Relaxed crystal structures

LiPaO3 (R3c), relaxed in r2SCAN:
{"group": "R3c", "cell": {"a": 5.463, "c": 15.312}, "sites": [["Li", "6a", 0, 0, 0.287], ["Pa", "6a", 0, 0, 0.0244], ["O", "18b", 0.0211, 0.3402, 0.1049]]}

LiBiO3 (R3c), relaxed in r2SCAN:
{"group": "R3c", "cell": {"a": 5.308, "c": 14.227}, "sites": [["Li", "6a", 0, 0, 0.287], ["Bi", "6a", 0, 0, -0.001], ["O", "18b", 0.0289, 0.362, 0.0664]]}

LiPaO3 (Cmcm), relaxed in r2SCAN:
{"group": "Cmcm", "cell": {"a": 3.73, "b": 15.857, "c": 3.894}, "sites": [["Li", "4c", 0, 0.0464, 0.25], ["Pa", "4c", 0, 0.3429, 0.25], ["O", "4c", 0, 0.5946, 0.25], ["O", "4c", 0, 0.7578, 0.25], ["O", "4c", 0, 0.9211, 0.25]]}

AcFeO3 (Imma), relaxed in r2SCAN:
{"group": "Imma", "cell": {"a": 5.613, "b": 7.933, "c": 5.659}, "sites": [["Fe", "4a", 0, 0, 0], ["Ac", "4e", 0, 0.25, 0.4977], ["O", "4e", 0, 0.25, 0.9481], ["O", "8g", 0.25, 0.0273, 0.25]]}

AcTiO3 (Pnma), relaxed in r2SCAN:
{"group": "Pnma", "cell": {"a": 5.652, "b": 8.004, "c": 5.71}, "sites": [["Ac", "4c", 0.0125, 0.25, 0.4976], ["Ti", "4a", 0, 0, 0], ["O", "4c", 0.4975, 0.25, 0.5526], ["O", "8d", 0.2345, 0.5273, 0.735]]}
